Relaxed surfaces of LaPt3P (P4/nmm)

Miller indices refer to the conventional cell with roughly a = 5.8 Å, c = 5.5 Å. A slab's termination, or an adsorbate's site, needn't be the most stable one. Unless it was free, the lattice is the bulk crystal's, which may come from another functional.

A (201) slab with O added as an adsorbate (La6OP6Pt18), relaxed in RPBE with the first 18 atoms held:
31
Lattice="5.8651 0 0 0 12.5761 0 0 0 22.2504" pbc="T T F"
P 2.933 3.708 6.669
Pt 0 10.68 6.918
Pt 1.365 8.323 7.291
Pt 4.5 8.323 7.291
La 2.933 11.433 7.287
La 0 5.202 7.391
Pt 1.529 2.039 7.521
Pt 4.336 2.039 7.521
Pt 2.933 5.853 7.471
P 0 0.203 7.883
P 2.933 8.413 8.992
Pt 0 2.96 9.682
La 0 9.738 9.796
Pt 1.466 0.409 9.875
Pt 4.399 0.409 9.875
Pt 1.466 6.697 9.875
Pt 4.399 6.697 9.875
La 2.933 3.656 9.955
Pt 2.932 10.413 10.092
P 5.864 4.972 10.77
P 2.934 0.548 11.826
Pt 5.86 7.653 12.197
Pt 1.372 11.305 12.244
Pt 4.489 11.303 12.247
La 2.928 8.141 12.433
La 0.003 1.938 12.481
Pt 1.576 5.033 12.451
Pt 4.296 5.034 12.458
Pt 2.937 2.649 12.817
P 0.001 9.687 13.294
O 0.008 9.567 14.811

A (201) slab with O added as an adsorbate (La6OP6Pt18), relaxed in RPBE with the first 18 atoms held:
31
Lattice="5.8651 0 0 0 12.5761 0 0 0 22.2504" pbc="T T F"
P 2.933 3.708 6.669
Pt 0 10.68 6.918
Pt 1.365 8.323 7.291
Pt 4.5 8.323 7.291
La 2.933 11.433 7.287
La 0 5.202 7.391
Pt 1.529 2.039 7.521
Pt 4.336 2.039 7.521
Pt 2.933 5.853 7.471
P 0 0.203 7.883
P 2.933 8.413 8.992
Pt 0 2.96 9.682
La 0 9.738 9.796
Pt 1.466 0.409 9.875
Pt 4.399 0.409 9.875
Pt 1.466 6.697 9.875
Pt 4.399 6.697 9.875
La 2.933 3.656 9.955
Pt 2.933 10.412 10.089
P 0 4.887 10.873
P 2.933 0.672 11.844
Pt 0 7.714 12.164
Pt 1.389 11.456 12.231
Pt 4.476 11.456 12.231
La 0 2.049 12.458
Pt 1.563 5.256 12.464
Pt 4.302 5.256 12.464
Pt 2.933 2.783 12.761
La 2.933 8.215 12.856
P 0 9.791 13.109
O 2.933 6.305 13.833

A (201) slab with CO added as an adsorbate (CLa6OP6Pt18), relaxed in RPBE with the first 18 atoms held:
32
Lattice="5.8651 0 0 0 12.5761 0 0 0 22.2504" pbc="T T F"
P 2.933 3.708 6.669
Pt 0 10.68 6.918
Pt 1.365 8.323 7.291
Pt 4.5 8.323 7.291
La 2.933 11.433 7.287
La 0 5.202 7.391
Pt 1.529 2.039 7.521
Pt 4.336 2.039 7.521
Pt 2.933 5.853 7.471
P 0 0.203 7.883
P 2.933 8.413 8.992
Pt 0 2.96 9.682
La 0 9.738 9.796
Pt 1.466 0.409 9.875
Pt 4.399 0.409 9.875
Pt 1.466 6.697 9.875
Pt 4.399 6.697 9.875
La 2.933 3.656 9.955
Pt 2.933 10.451 10.07
P 0 4.959 10.799
P 2.932 0.687 11.852
Pt 5.864 7.676 12.245
Pt 1.433 11.418 12.262
Pt 4.432 11.419 12.262
La 0 1.881 12.42
La 2.932 8.423 12.419
Pt 1.612 5.314 12.491
Pt 4.252 5.314 12.491
Pt 2.934 2.785 12.758
P 0 9.784 13.069
C 2.931 5.326 14.087
O 2.931 5.373 15.276

A (201) slab with CO added as an adsorbate (CLa6OP6Pt18), relaxed in RPBE with the first 18 atoms held:
32
Lattice="5.8651 0 0 0 12.5761 0 0 0 22.2504" pbc="T T F"
P 2.933 3.708 6.669
Pt 0 10.68 6.918
Pt 1.365 8.323 7.291
Pt 4.5 8.323 7.291
La 2.933 11.433 7.287
La 0 5.202 7.391
Pt 1.529 2.039 7.521
Pt 4.336 2.039 7.521
Pt 2.933 5.853 7.471
P 0 0.203 7.883
P 2.933 8.413 8.992
Pt 0 2.96 9.682
La 0 9.738 9.796
Pt 1.466 0.409 9.875
Pt 4.399 0.409 9.875
Pt 1.466 6.697 9.875
Pt 4.399 6.697 9.875
La 2.933 3.656 9.955
Pt 2.933 10.448 10.067
P 5.756 4.938 10.834
P 2.945 0.673 11.861
Pt 0.091 7.643 12.232
Pt 4.449 11.392 12.242
Pt 1.436 11.406 12.251
La 0.019 1.928 12.431
Pt 1.606 5.159 12.373
La 2.966 8.353 12.379
Pt 2.958 2.782 12.772
Pt 4.416 5.26 12.79
P 0.013 9.758 13.071
C 4.013 5.559 14.606
O 3.875 5.635 15.759
